Relaxed structures from a DFT study of N on O's site next to interstitial H in Ga2O3 (C2/m)

They can include metastable forms and reference structures, such as a clean host or a free molecule. Learned potentials proposed many of the starting structures, and made any amorphous part.

A periodic cell (Ga68HNO101, charge +3, net moment 1 μB), relaxed in HSE06:
171
Lattice="-3.3664 -4.563 -11.2802 -1.3865 -12.168 5.6401 -10.8923 6.084 -5.6401" pbc="T T T"
Ga -13.579 1.506 -15.263
O -13.108 -4.569 -13.493
O -13.098 -1.53 -13.498
O -13.121 1.507 -13.496
Ga -10.194 -3.033 -12.926
Ga -10.159 0.017 -12.938
O -9.222 -4.576 -12.638
O -9.191 -1.515 -12.627
Ga -13.461 -6.082 -12.331
Ga -13.412 -3.054 -12.342
Ga -13.396 -0.01 -12.342
O -5.411 -4.521 -11.702
O -11.516 0.014 -11.662
O -11.571 -6.084 -11.642
O -11.553 -3.031 -11.648
O -13.634 -7.616 -10.915
O -7.435 -6.127 -10.915
O -13.615 -4.567 -10.925
O -7.462 -3.077 -10.906
O -13.603 -1.51 -10.941
Ga -5.512 -5.945 -10.46
Ga -11.717 -10.637 -10.222
Ga -11.773 -7.601 -10.239
Ga -11.757 -4.552 -10.234
Ga -5.605 -3.027 -10.217
Ga -11.708 -1.526 -10.247
Ga -11.7 1.52 -10.25
O -9.845 -7.593 -9.955
O -3.725 -6.11 -9.865
O -9.842 -4.514 -9.943
O -9.804 -1.521 -9.901
O -9.777 1.519 -9.935
O -9.764 -10.608 -9.848
Ga -8.8 -9.084 -9.783
Ga -8.919 -6.051 -9.803
Ga -8.814 -3.027 -9.602
Ga -8.842 -0.01 -9.558
O -12.022 -12.146 -9.059
O -12.049 -9.121 -9.066
O -12.046 -6.082 -9.075
O -5.967 -4.669 -9.054
O -12.077 -3.032 -9.079
O -12.037 0.001 -9.101
O -12.023 3.039 -9.075
O -5.924 -1.55 -9.037
O -6.584 -8.105 -8.518
H -7.345 -5.549 -8.269
N -7.823 -8.487 -8.195
O -8.242 -5.855 -8.016
O -8.341 -12.157 -7.8
O -8.34 -2.999 -7.832
O -8.352 0.027 -7.809
Ga -5.47 -13.693 -7.299
Ga -5.473 -10.668 -7.342
Ga -11.555 -9.104 -7.308
Ga -11.571 -6.085 -7.311
Ga -5.402 -4.566 -7.273
Ga -11.596 -3.044 -7.312
Ga -5.455 -1.528 -7.262
Ga -11.565 -0.016 -7.339
Ga -11.584 3.036 -7.297
O -10.482 -7.594 -7.11
O -4.462 -6.129 -7.061
O -4.487 -12.171 -7.019
O -10.514 -10.609 -7.043
O -4.443 -9.169 -7.022
Ga -5.404 -7.657 -7.005
O -10.579 -4.563 -7.041
O -4.451 -3.047 -7.012
O -10.595 -1.531 -7.013
O -10.62 1.517 -6.976
O -10.626 4.565 -6.977
Ga -8.675 -13.735 -6.696
Ga -2.526 -3.045 -6.701
Ga -8.689 -1.483 -6.662
Ga -8.692 1.541 -6.651
Ga -8.717 -4.44 -6.607
Ga -8.719 -10.82 -6.468
Ga -8.664 -7.59 -6.535
O -6.838 -10.576 -6.054
O -6.812 -13.687 -5.985
O -12.897 -9.123 -6.021
O -12.912 -6.106 -6.029
O -6.794 -4.569 -6.016
O -6.803 -1.51 -5.979
O -6.8 1.537 -5.982
O -6.805 -7.558 -5.849
O -8.858 -9.145 -5.323
O -8.859 -6.059 -5.323
O -2.691 -4.563 -5.304
O -2.694 -1.534 -5.291
O -8.869 0.026 -5.253
O -8.866 3.051 -5.261
O -8.845 -12.217 -5.188
O -8.851 -3.019 -5.25
Ga -13.089 -7.614 -4.617
Ga -6.941 -3.013 -4.581
Ga -6.959 0.02 -4.571
Ga -6.947 3.057 -4.571
Ga -6.947 -12.209 -4.528
Ga -6.948 -9.124 -4.512
Ga -6.941 -6.057 -4.522
O -5.093 -15.241 -4.259
O -5.058 -12.174 -4.282
O -5.039 -9.115 -4.293
O -11.156 -7.602 -4.324
O -5.021 -6.083 -4.274
O -11.178 -4.555 -4.289
O -5.033 -3.039 -4.269
O -11.205 -1.519 -4.273
O -5.037 0.002 -4.26
O -11.269 1.536 -4.209
Ga -4.089 -13.712 -3.985
Ga -4.063 -10.652 -3.989
Ga -10.21 -9.124 -3.961
Ga -4.024 -7.607 -3.976
Ga -10.205 -6.072 -3.981
Ga -4.029 -4.555 -4.006
Ga -10.212 -3.029 -3.959
Ga -4.04 -1.516 -3.999
Ga -10.225 0.004 -3.975
Ga -10.208 3.031 -3.979
O -7.3 -10.656 -3.43
O -7.341 -7.596 -3.389
O -7.309 -4.543 -3.433
O -7.304 -1.509 -3.434
O -7.279 1.539 -3.419
O -3.604 -13.702 -2.222
O -3.606 -10.657 -2.219
O -9.754 -9.117 -2.194
O -3.594 -7.629 -2.21
O -9.76 -6.084 -2.206
O -3.561 -4.564 -2.234
O -9.74 -3.04 -2.195
O -3.571 -1.532 -2.211
O -3.592 1.516 -2.228
Ga -6.862 -4.557 -1.654
Ga -6.874 -1.52 -1.665
Ga -6.845 -10.654 -1.636
Ga -6.847 -7.606 -1.621
O -5.853 -12.174 -1.374
O -5.857 -9.131 -1.379
O -5.859 -6.073 -1.365
O -11.994 -4.553 -1.366
O -5.861 -3.038 -1.367
Ga -3.93 -12.179 -1.068
Ga -3.947 -9.15 -1.051
Ga -3.944 -6.113 -1.107
Ga -3.948 -3.057 -1.102
Ga -3.958 0.009 -1.113
Ga -10.078 -7.595 -1.031
Ga -10.086 -4.561 -1.045
O -2.044 -9.147 -0.371
O -2.039 -6.127 -0.423
O -8.198 -4.576 -0.354
O -8.19 -7.592 -0.333
O -2.028 -3.042 -0.26
O -4.091 -10.664 0.343
O -4.058 -4.567 0.271
O -4.102 -7.61 0.353
O -10.258 -6.094 0.372
Ga -2.195 -4.73 0.9
Ga -2.203 -10.662 1.023
Ga -2.22 -7.674 1.032
O -6.412 -9.099 1.384
Ga -5.44 -10.636 1.629
Ga -5.412 -7.586 1.686
O -2.527 -12.182 2.174
O -2.565 -9.16 2.206
O -2.578 -6.13 2.161
Ga -2.051 -12.153 3.927

A periodic cell (Ga68HNO101, charge +2), relaxed in HSE06:
171
Lattice="-3.3664 -4.563 -11.2802 -1.3865 -12.168 5.6401 -10.8923 6.084 -5.6401" pbc="T T T"
Ga -13.471 1.593 -15.306
O -13.115 -4.553 -13.498
O -13.167 -1.481 -13.54
O -13.157 1.491 -13.529
Ga -10.211 -3.034 -12.94
Ga -10.199 0.005 -12.935
O -9.221 -4.573 -12.68
O -9.214 -1.519 -12.642
Ga -13.448 -6.074 -12.329
Ga -13.455 -3.039 -12.34
Ga -13.443 0 -12.314
Ga -7.379 -4.461 -12.25
O -5.487 -4.57 -11.667
O -11.571 -3.023 -11.667
O -11.564 0.011 -11.658
O -11.56 -6.072 -11.642
O -7.537 -6.077 -10.968
O -13.596 -7.596 -10.912
O -13.611 -4.557 -10.921
O -7.482 -3.035 -10.877
O -13.61 -1.513 -10.943
Ga -5.699 -6.081 -10.313
Ga -11.664 -10.636 -10.213
Ga -11.723 -7.601 -10.225
Ga -11.74 -4.554 -10.232
Ga -5.574 -3.023 -10.227
Ga -11.724 -1.511 -10.242
Ga -11.713 1.536 -10.211
O -9.807 -7.609 -9.926
O -9.821 -4.542 -9.933
O -9.818 -1.503 -9.912
O -9.806 1.529 -9.899
Ga -8.824 -9.122 -9.594
Ga -8.874 -6.071 -9.618
Ga -8.85 -3.022 -9.599
Ga -8.815 0.006 -9.623
O -12.031 -12.168 -9.074
O -12.032 -9.121 -9.056
O -5.794 -7.558 -9.115
O -12.046 -6.08 -9.065
O -5.795 -4.603 -9.111
O -12.062 -3.031 -9.082
O -5.909 -1.524 -9.077
O -12.07 0.014 -9.079
O -12.022 3.095 -8.985
O -8.349 -6.081 -7.866
O -8.342 -0.011 -7.852
O -8.334 -12.152 -7.84
O -8.337 -9.11 -7.835
O -8.344 -3.048 -7.845
Ga -5.458 -13.673 -7.29
Ga -5.458 -10.642 -7.292
Ga -11.58 -9.123 -7.28
Ga -5.444 -7.592 -7.3
Ga -11.595 -6.084 -7.287
Ga -5.451 -4.56 -7.297
Ga -11.604 -3.047 -7.303
Ga -5.469 -1.519 -7.305
Ga -11.596 -0.016 -7.306
Ga -11.544 3.015 -7.209
O -4.467 -12.159 -7.006
O -10.595 -10.644 -7
O -4.469 -9.118 -7.026
O -10.603 -7.599 -6.981
O -4.449 -6.073 -7.045
O -10.608 -4.564 -7.013
O -4.468 -3.036 -7.009
O -10.607 -1.531 -7.019
O -10.586 1.486 -6.993
Ga -8.69 -13.652 -6.685
Ga -8.683 -10.634 -6.678
Ga -8.685 -7.595 -6.68
Ga -8.696 -4.567 -6.69
Ga -2.552 -3.048 -6.699
Ga -8.695 -1.527 -6.689
Ga -8.657 1.501 -6.697
N -10.656 4.564 -6.404
O -6.806 -13.699 -5.996
O -6.798 -10.644 -5.994
O -12.941 -9.133 -5.983
O -6.793 -7.596 -6.014
O -12.932 -6.104 -5.965
O -6.805 -4.571 -6.018
O -6.8 -1.53 -6
O -6.778 1.505 -6.011
O -8.851 -12.163 -5.272
O -8.845 -9.122 -5.268
O -8.852 -6.088 -5.279
O -2.707 -4.538 -5.273
O -8.866 -3.053 -5.28
O -2.703 -1.533 -5.279
O -8.855 -0.012 -5.28
O -8.763 2.988 -5.263
O -10.982 4.564 -4.929
Ga -6.964 -12.157 -4.586
Ga -6.955 -9.129 -4.587
Ga -13.072 -7.61 -4.594
Ga -6.955 -6.093 -4.6
Ga -7.001 -3.057 -4.599
Ga -6.989 0.004 -4.596
Ga -6.909 3.034 -4.581
O -5.035 -15.211 -4.295
O -5.051 -12.166 -4.261
O -5.042 -9.13 -4.271
O -5.038 -6.093 -4.286
O -11.196 -4.578 -4.253
O -5.081 -3.074 -4.276
O -11.197 -1.532 -4.275
O -5.075 0.02 -4.265
O -11.176 1.521 -4.31
O -11.186 -7.609 -4.207
Ga -4.165 -1.528 -4.167
Ga -4.054 -13.674 -3.985
Ga -4.057 -10.648 -3.976
Ga -10.184 -9.13 -3.978
Ga -4.053 -7.614 -3.988
Ga -10.185 -6.086 -3.979
Ga -4.06 -4.577 -3.98
Ga -10.21 -3.051 -3.981
Ga -10.206 -0.021 -3.991
Ga -10.105 2.968 -4.032
O -7.297 -10.646 -3.422
O -7.292 -7.608 -3.432
O -7.309 -4.58 -3.439
O -7.305 -1.526 -3.443
O -7.297 1.522 -3.43
H -2.611 -1.495 -2.451
O -3.569 -1.518 -2.325
O -3.585 -13.705 -2.209
O -3.585 -10.664 -2.199
O -9.8 -9.109 -2.186
O -3.583 -7.621 -2.216
O -9.801 -6.099 -2.184
O -3.616 -4.572 -2.201
O -9.73 -3.031 -2.211
O -3.619 1.529 -2.185
Ga -6.813 -10.659 -1.654
Ga -6.805 -7.615 -1.664
Ga -6.829 -4.569 -1.672
Ga -6.878 -1.521 -1.667
O -5.838 -12.188 -1.354
O -5.825 -9.138 -1.362
O -5.832 -6.084 -1.371
O -5.842 -3.026 -1.412
O -11.972 -4.528 -1.34
Ga -3.922 -12.177 -1.052
Ga -3.924 -6.12 -1.057
Ga -3.916 -9.141 -1.047
Ga -10.006 -7.605 -1.001
Ga -10.041 -4.54 -1.05
Ga -4 -3.14 -0.983
O -2.047 -9.139 -0.356
O -8.149 -7.608 -0.363
O -2.05 -6.073 -0.366
O -8.158 -4.546 -0.371
O -2.119 -3.026 -0.395
O -4.08 -10.686 0.394
O -4.085 -7.61 0.361
O -10.146 -6.027 0.385
O -4.103 -4.56 0.396
Ga -2.211 -10.667 1.082
Ga -2.21 -7.62 1.051
Ga -2.205 -4.583 1.054
O -6.403 -9.126 1.378
O -6.409 -6.087 1.376
Ga -5.433 -10.649 1.674
Ga -5.417 -7.604 1.665
O -2.555 -9.14 2.217
O -2.538 -6.084 2.207
O -2.52 -12.234 2.307
Ga -2.037 -12.139 4.08

A periodic cell (Ga68HNO101), relaxed in HSE06:
171
Lattice="-3.3664 -4.563 -11.2802 -1.3865 -12.168 5.6401 -10.8923 6.084 -5.6401" pbc="T T T"
Ga -13.561 1.521 -15.256
O -13.105 -4.562 -13.487
O -13.108 -1.521 -13.482
O -13.103 1.519 -13.482
Ga -10.204 -3.048 -12.939
Ga -10.206 -0.014 -12.941
O -9.214 -4.567 -12.65
O -9.215 -1.531 -12.649
Ga -13.444 -6.082 -12.331
Ga -13.446 -3.042 -12.327
Ga -13.444 0 -12.322
O -11.55 -6.085 -11.65
O -5.408 -4.565 -11.644
O -11.552 -3.043 -11.647
O -11.551 -0.005 -11.643
O -13.605 -7.604 -10.92
O -7.461 -6.084 -10.92
O -13.608 -4.559 -10.923
O -7.462 -3.045 -10.914
O -13.607 -1.52 -10.916
Ga -11.71 -10.653 -10.238
Ga -11.713 -7.603 -10.245
Ga -5.57 -6.083 -10.233
Ga -11.714 -4.554 -10.244
Ga -5.568 -3.041 -10.234
Ga -11.714 -1.516 -10.235
Ga -11.709 1.525 -10.24
O -9.801 -7.604 -9.861
O -3.655 -6.084 -9.912
O -9.799 -4.56 -9.915
O -9.799 -1.522 -9.909
O -9.792 1.522 -9.903
Ga -8.803 -9.132 -9.625
Ga -8.804 -6.075 -9.627
Ga -8.808 -3.041 -9.619
Ga -8.808 -0.004 -9.619
O -12.051 -12.173 -9.076
O -12.061 -9.133 -9.095
O -5.907 -7.605 -9.079
O -12.063 -6.074 -9.098
O -5.901 -4.561 -9.078
O -12.055 -3.035 -9.081
O -5.904 -1.522 -9.074
O -12.047 0.007 -9.078
O -12.044 3.045 -9.071
O -8.311 -9.151 -7.86
O -8.311 -6.058 -7.861
O -8.347 -12.173 -7.842
O -8.348 -3.037 -7.845
O -8.349 0.003 -7.843
Ga -5.451 -13.69 -7.302
Ga -5.457 -10.648 -7.302
Ga -11.595 -9.142 -7.328
Ga -5.45 -7.604 -7.303
Ga -11.595 -6.066 -7.331
Ga -5.454 -4.561 -7.3
Ga -11.594 -3.027 -7.306
Ga -5.448 -1.521 -7.299
Ga -11.591 0.008 -7.303
Ga -11.587 3.045 -7.295
O -4.465 -12.168 -7.014
O -10.604 -10.666 -7.022
O -4.468 -9.127 -7.013
O -4.466 -6.083 -7.011
O -10.605 -4.542 -7.025
O -4.461 -3.042 -7.009
O -10.602 -1.51 -7.013
O -10.599 1.525 -7.009
O -10.597 4.565 -7.013
N -10.609 -7.604 -6.88
Ga -8.655 -7.605 -6.751
Ga -8.686 -13.692 -6.683
Ga -8.692 -10.652 -6.68
Ga -8.693 -4.558 -6.683
Ga -2.547 -3.044 -6.684
Ga -8.687 -1.519 -6.688
Ga -8.686 1.516 -6.674
O -6.794 -13.694 -6.003
O -6.793 -10.657 -6
O -12.942 -9.139 -5.998
O -6.807 -7.604 -6.015
O -12.942 -6.07 -6
O -6.794 -4.553 -6.002
O -6.794 -1.517 -6.004
O -6.793 1.52 -5.998
H -10.809 -7.603 -5.875
O -8.849 -12.177 -5.273
O -8.838 -9.157 -5.258
O -8.838 -6.052 -5.26
O -2.715 -4.567 -5.274
O -8.85 -3.032 -5.277
O -2.714 -1.521 -5.271
O -8.849 0.002 -5.275
O -8.849 3.041 -5.269
Ga -6.955 -12.169 -4.593
Ga -6.964 -9.132 -4.592
Ga -13.124 -7.604 -4.58
Ga -6.964 -6.079 -4.593
Ga -6.959 -3.041 -4.597
Ga -6.956 0 -4.593
Ga -6.956 3.039 -4.589
O -5.039 -15.21 -4.269
O -5.04 -12.169 -4.268
O -5.048 -9.125 -4.272
O -5.05 -6.086 -4.272
O -11.179 -4.563 -4.266
O -5.045 -3.042 -4.266
O -11.184 -1.518 -4.274
O -5.043 0.002 -4.266
O -11.183 1.523 -4.272
O -11.163 -7.605 -4.243
Ga -4.053 -13.689 -3.976
Ga -4.057 -10.645 -3.982
Ga -10.166 -9.148 -3.951
Ga -4.06 -7.605 -3.981
Ga -10.166 -6.061 -3.952
Ga -4.06 -4.565 -3.982
Ga -10.196 -3.037 -3.982
Ga -4.062 -1.52 -3.978
Ga -10.197 0.002 -3.981
Ga -10.195 3.042 -3.976
O -7.29 -10.653 -3.428
O -7.299 -7.605 -3.436
O -7.292 -4.556 -3.431
O -7.292 -1.521 -3.436
O -7.296 1.518 -3.433
O -3.595 -13.689 -2.201
O -3.599 -10.643 -2.207
O -9.725 -9.127 -2.183
O -3.601 -7.604 -2.206
O -9.725 -6.081 -2.185
O -3.602 -4.563 -2.207
O -9.739 -3.041 -2.206
O -3.597 -1.521 -2.205
O -3.594 1.519 -2.203
Ga -6.834 -10.649 -1.654
Ga -6.839 -7.604 -1.661
Ga -6.835 -4.561 -1.659
Ga -6.837 -1.523 -1.662
O -5.845 -12.169 -1.365
O -5.851 -9.124 -1.369
O -5.85 -6.084 -1.37
O -11.987 -4.562 -1.371
O -5.85 -3.041 -1.352
Ga -3.931 -12.164 -1.046
Ga -3.936 -9.124 -1.045
Ga -10.074 -7.604 -1.028
Ga -3.935 -6.084 -1.048
Ga -10.075 -4.556 -1.038
Ga -3.932 -3.042 -1.049
Ga -3.933 0 -1.046
O -2.044 -9.12 -0.366
O -8.18 -7.604 -0.359
O -2.045 -6.08 -0.368
O -8.179 -4.557 -0.364
O -2.043 -3.041 -0.365
O -4.099 -10.642 0.365
O -4.097 -7.602 0.365
O -10.237 -6.087 0.366
O -4.096 -4.561 0.359
Ga -2.202 -10.648 1.039
Ga -2.206 -7.606 1.044
Ga -2.205 -4.564 1.045
O -6.429 -9.126 1.375
O -6.43 -6.085 1.369
Ga -5.44 -10.646 1.662
Ga -5.44 -7.605 1.664
O -2.538 -12.168 2.208
O -2.539 -9.129 2.202
O -2.538 -6.085 2.2
Ga -2.082 -12.167 3.985

A periodic cell (Ga68HNO101, charge +3, net moment 1 μB), relaxed in DD-r2SCAN (26.5% exact exchange):
171
Lattice="-3.3153 -4.5262 -11.2031 -1.3831 -12.0698 5.6015 -10.7797 6.0349 -5.6015" pbc="T T T"
Ga -13.416 1.493 -15.155
O -12.948 -4.534 -13.399
O -12.939 -1.517 -13.402
O -12.961 1.497 -13.401
Ga -10.077 -3.009 -12.836
Ga -10.046 0.017 -12.85
O -9.109 -4.54 -12.548
O -9.079 -1.502 -12.542
Ga -13.258 -3.03 -12.255
Ga -13.244 -0.008 -12.254
Ga -13.308 -6.034 -12.243
O -11.435 -6.035 -11.555
O -5.337 -4.487 -11.612
O -11.417 -3.008 -11.562
O -11.382 0.014 -11.575
O -13.468 -4.531 -10.851
O -13.456 -1.498 -10.867
O -13.487 -7.554 -10.842
O -7.347 -6.079 -10.833
O -7.373 -3.053 -10.832
Ga -5.444 -5.902 -10.376
Ga -11.592 -10.555 -10.153
Ga -11.645 -7.542 -10.167
Ga -11.628 -4.515 -10.161
Ga -11.579 -1.513 -10.175
Ga -11.569 1.508 -10.176
Ga -5.533 -3.005 -10.144
O -9.737 -7.538 -9.88
O -9.731 -4.479 -9.863
O -9.665 1.508 -9.865
O -9.661 -10.532 -9.781
O -3.671 -6.062 -9.791
O -9.694 -1.51 -9.828
Ga -8.703 -9.02 -9.725
Ga -8.819 -6.006 -9.732
Ga -8.706 -3.004 -9.533
Ga -8.735 -0.01 -9.492
O -11.902 -12.051 -8.997
O -11.927 -9.049 -9.003
O -11.922 -6.034 -9.011
O -5.895 -4.63 -8.988
O -11.953 -3.007 -9.015
O -5.858 -1.538 -8.973
O -11.912 0.001 -9.035
O -11.899 3.015 -9.01
O -6.485 -8.022 -8.487
N -7.719 -8.431 -8.151
H -7.263 -5.557 -8.179
O -8.164 -5.837 -7.942
O -8.238 -2.981 -7.775
O -8.249 0.025 -7.755
O -8.241 -12.058 -7.747
Ga -5.407 -10.585 -7.288
Ga -11.437 -9.03 -7.258
Ga -11.453 -6.037 -7.26
Ga -11.479 -3.02 -7.26
Ga -11.449 -0.017 -7.283
Ga -5.41 -13.584 -7.248
Ga -5.336 -4.524 -7.222
Ga -5.393 -1.513 -7.21
Ga -11.469 3.01 -7.243
O -10.367 -7.533 -7.066
O -4.426 -12.076 -6.971
O -10.401 -10.523 -6.999
O -4.381 -9.099 -6.972
Ga -5.332 -7.595 -6.971
O -4.399 -6.075 -7.011
O -10.465 -4.526 -6.992
O -4.39 -3.018 -6.962
O -10.479 -1.52 -6.965
O -10.504 1.504 -6.928
O -10.511 4.526 -6.929
Ga -2.485 -3.018 -6.652
Ga -8.578 -13.623 -6.646
Ga -8.623 -4.404 -6.555
Ga -8.592 -1.472 -6.614
Ga -8.595 1.528 -6.606
Ga -8.565 -7.518 -6.501
Ga -8.624 -10.73 -6.427
O -6.759 -10.489 -6.01
O -12.76 -9.048 -5.974
O -12.776 -6.056 -5.981
O -6.715 -4.534 -5.974
O -6.733 -13.576 -5.939
O -6.724 -1.499 -5.933
O -6.721 1.523 -5.938
O -6.725 -7.493 -5.823
O -8.764 -9.066 -5.296
O -8.765 -6.006 -5.284
O -2.656 -4.526 -5.268
O -2.659 -1.521 -5.255
O -8.753 -12.119 -5.157
O -8.759 -2.992 -5.214
O -8.776 0.026 -5.219
O -8.772 3.025 -5.228
Ga -12.955 -7.552 -4.582
Ga -6.875 -12.111 -4.496
Ga -6.875 -9.05 -4.49
Ga -6.866 -6.007 -4.496
Ga -6.867 -2.988 -4.547
Ga -6.886 0.02 -4.539
Ga -6.874 3.03 -4.541
O -4.985 -9.041 -4.261
O -11.042 -7.54 -4.291
O -11.065 -4.516 -4.254
O -5.036 -15.118 -4.224
O -5.004 -12.075 -4.248
O -4.966 -6.034 -4.241
O -4.977 -3.016 -4.234
O -11.092 -1.504 -4.237
O -4.982 0 -4.225
O -11.154 1.525 -4.172
Ga -4.038 -13.601 -3.955
Ga -4.012 -10.565 -3.959
Ga -10.093 -6.021 -3.95
Ga -3.976 -4.52 -3.976
Ga -3.987 -1.505 -3.967
Ga -10.095 -9.048 -3.937
Ga -3.972 -7.546 -3.947
Ga -10.102 -3.002 -3.928
Ga -10.114 0.006 -3.945
Ga -10.094 3.006 -3.948
O -7.233 -10.568 -3.408
O -7.27 -7.535 -3.372
O -7.239 -4.506 -3.41
O -7.234 -1.497 -3.407
O -7.21 1.526 -3.393
O -3.555 -13.589 -2.205
O -3.557 -10.57 -2.203
O -9.647 -9.044 -2.181
O -3.544 -7.567 -2.194
O -9.654 -6.035 -2.189
O -3.511 -4.527 -2.217
O -9.632 -3.017 -2.177
O -3.524 -1.519 -2.19
O -3.545 1.504 -2.21
Ga -6.808 -1.508 -1.652
Ga -6.782 -10.566 -1.628
Ga -6.783 -7.543 -1.614
Ga -6.798 -4.519 -1.645
O -5.792 -12.073 -1.367
O -5.796 -9.055 -1.374
O -5.797 -6.023 -1.36
O -11.875 -4.518 -1.357
O -5.799 -3.013 -1.357
Ga -3.887 -12.08 -1.057
Ga -3.899 -6.063 -1.097
Ga -3.903 -3.034 -1.09
Ga -3.913 0.01 -1.099
Ga -3.904 -9.075 -1.042
Ga -9.979 -7.536 -1.024
Ga -9.986 -4.525 -1.035
O -2.021 -9.072 -0.362
O -2.015 -6.075 -0.406
O -8.108 -7.532 -0.33
O -8.115 -4.54 -0.347
O -2.007 -3.018 -0.252
O -4.054 -10.578 0.339
O -4.066 -7.549 0.347
O -4.024 -4.533 0.266
O -10.163 -6.045 0.367
Ga -2.182 -4.683 0.912
Ga -2.184 -10.575 1.018
Ga -2.201 -7.609 1.025
O -6.355 -9.029 1.378
Ga -5.385 -10.553 1.621
Ga -5.358 -7.531 1.676
O -2.513 -12.083 2.163
O -2.552 -9.084 2.193
O -2.567 -6.081 2.153
Ga -2.044 -12.057 3.905

A periodic cell (Ga68HNO101, charge +2), relaxed in DD-r2SCAN (26.5% exact exchange):
171
Lattice="-3.3153 -4.5262 -11.2031 -1.3831 -12.0698 5.6015 -10.7797 6.0349 -5.6015" pbc="T T T"
Ga -13.317 1.575 -15.2
O -12.96 -4.516 -13.406
O -13.013 -1.469 -13.446
O -13.004 1.477 -13.436
Ga -10.096 -3.011 -12.851
Ga -10.084 0.004 -12.846
O -9.111 -4.539 -12.597
O -9.102 -1.509 -12.557
Ga -13.305 -3.014 -12.254
Ga -13.298 -6.025 -12.244
Ga -7.285 -4.429 -12.169
Ga -13.295 0 -12.227
O -11.428 -6.024 -11.558
O -5.411 -4.532 -11.587
O -11.438 -2.999 -11.583
O -11.432 0.011 -11.574
O -7.444 -6.029 -10.896
O -13.465 -1.502 -10.869
O -13.451 -7.536 -10.84
O -13.466 -4.521 -10.85
O -7.394 -3.011 -10.808
Ga -11.595 -7.54 -10.155
Ga -5.616 -6.033 -10.244
Ga -11.611 -4.519 -10.163
Ga -5.504 -2.999 -10.159
Ga -11.597 -1.5 -10.172
Ga -11.538 -10.551 -10.143
Ga -11.587 1.522 -10.142
O -9.697 -7.547 -9.855
O -9.711 -4.506 -9.862
O -9.709 -1.491 -9.841
O -9.698 1.516 -9.828
Ga -8.763 -6.023 -9.554
Ga -8.71 0.006 -9.556
Ga -8.718 -9.049 -9.529
Ga -8.743 -2.998 -9.534
O -5.728 -7.497 -9.053
O -11.91 -12.07 -9.011
O -11.91 -9.048 -8.994
O -11.924 -6.032 -9.003
O -5.729 -4.567 -9.049
O -11.939 -3.008 -9.019
O -5.845 -1.512 -9.015
O -11.947 0.013 -9.016
O -11.9 3.068 -8.925
O -8.233 -12.056 -7.786
O -8.234 -9.038 -7.782
O -8.246 -6.033 -7.813
O -8.24 -3.025 -7.792
O -8.24 -0.012 -7.798
Ga -5.385 -7.531 -7.25
Ga -11.486 -3.025 -7.253
Ga -5.41 -1.507 -7.256
Ga -11.478 -0.02 -7.256
Ga -5.398 -13.561 -7.241
Ga -5.398 -10.555 -7.242
Ga -11.462 -9.05 -7.231
Ga -11.478 -6.036 -7.239
Ga -5.392 -4.523 -7.247
Ga -11.426 2.985 -7.162
O -4.41 -12.06 -6.961
O -10.48 -10.559 -6.954
O -4.413 -9.045 -6.98
O -4.395 -6.024 -6.996
O -10.492 -4.529 -6.968
O -4.412 -3.011 -6.963
O -10.491 -1.522 -6.973
O -10.488 -7.539 -6.937
O -10.471 1.47 -6.948
Ga -2.515 -3.025 -6.653
Ga -8.594 -13.545 -6.638
Ga -8.587 -10.55 -6.632
Ga -8.589 -7.535 -6.634
Ga -8.6 -4.532 -6.644
Ga -8.598 -1.516 -6.643
Ga -8.562 1.488 -6.649
N -10.547 4.527 -6.368
O -6.729 -13.589 -5.952
O -6.715 -7.536 -5.968
O -6.727 -4.535 -5.972
O -6.722 -1.518 -5.954
O -6.7 1.493 -5.966
O -6.72 -10.559 -5.948
O -12.806 -9.06 -5.94
O -12.796 -6.056 -5.922
O -8.761 -12.066 -5.239
O -8.754 -9.049 -5.236
O -8.761 -6.04 -5.247
O -2.675 -4.502 -5.24
O -8.776 -3.029 -5.248
O -2.671 -1.521 -5.243
O -8.764 -0.012 -5.247
O -8.674 2.966 -5.229
O -10.876 4.526 -4.889
Ga -6.892 -12.059 -4.555
Ga -6.882 -9.055 -4.555
Ga -12.943 -7.549 -4.565
Ga -6.883 -6.045 -4.568
Ga -6.928 -3.034 -4.568
Ga -6.917 0.004 -4.564
Ga -6.837 3.009 -4.549
O -4.981 -15.09 -4.266
O -4.986 -6.045 -4.252
O -11.065 1.51 -4.28
O -4.998 -12.069 -4.229
O -4.989 -9.057 -4.238
O -11.075 -7.548 -4.176
O -11.084 -4.542 -4.221
O -5.029 -3.052 -4.243
O -11.085 -1.52 -4.243
O -5.022 0.021 -4.233
Ga -4.119 -1.517 -4.136
Ga -4.004 -13.565 -3.957
Ga -10.076 -9.057 -3.95
Ga -4.002 -7.554 -3.959
Ga -10.076 -6.038 -3.951
Ga -4.01 -4.542 -3.952
Ga -10.101 -3.027 -3.954
Ga -10.098 -0.02 -3.963
Ga -10.002 2.947 -4.003
Ga -4.006 -10.563 -3.948
O -7.231 -10.56 -3.397
O -7.226 -7.547 -3.406
O -7.244 -4.544 -3.414
O -7.238 -1.515 -3.42
O -7.23 1.51 -3.406
H -2.574 -1.483 -2.44
O -3.526 -1.507 -2.307
O -3.541 -13.595 -2.194
O -3.539 -10.578 -2.185
O -9.697 -9.036 -2.171
O -3.537 -7.56 -2.199
O -9.697 -6.051 -2.169
O -3.57 -4.534 -2.186
O -9.625 -3.006 -2.196
O -3.572 1.515 -2.171
Ga -6.741 -7.553 -1.652
Ga -6.766 -4.533 -1.66
Ga -6.816 -1.51 -1.657
Ga -6.75 -10.573 -1.642
O -5.764 -9.065 -1.355
O -5.772 -6.034 -1.364
O -5.784 -3.002 -1.406
O -5.778 -12.091 -1.346
O -11.853 -4.489 -1.334
Ga -3.881 -12.08 -1.044
Ga -3.875 -9.068 -1.038
Ga -9.907 -7.544 -0.991
Ga -3.883 -6.07 -1.048
Ga -9.943 -4.503 -1.041
Ga -3.958 -3.111 -0.978
O -8.067 -7.546 -0.356
O -2.026 -6.026 -0.36
O -8.077 -4.51 -0.364
O -2.094 -3.005 -0.391
O -2.023 -9.068 -0.349
O -4.044 -10.6 0.387
O -4.049 -7.55 0.355
O -10.054 -5.981 0.38
O -4.067 -4.525 0.389
Ga -2.192 -7.559 1.044
Ga -2.187 -4.547 1.046
Ga -2.191 -10.582 1.073
O -6.346 -9.052 1.372
O -6.352 -6.039 1.371
Ga -5.379 -10.563 1.662
Ga -5.363 -7.543 1.655
O -2.542 -9.067 2.202
O -2.525 -6.035 2.193
O -2.507 -12.135 2.29
Ga -2.029 -12.037 4.049
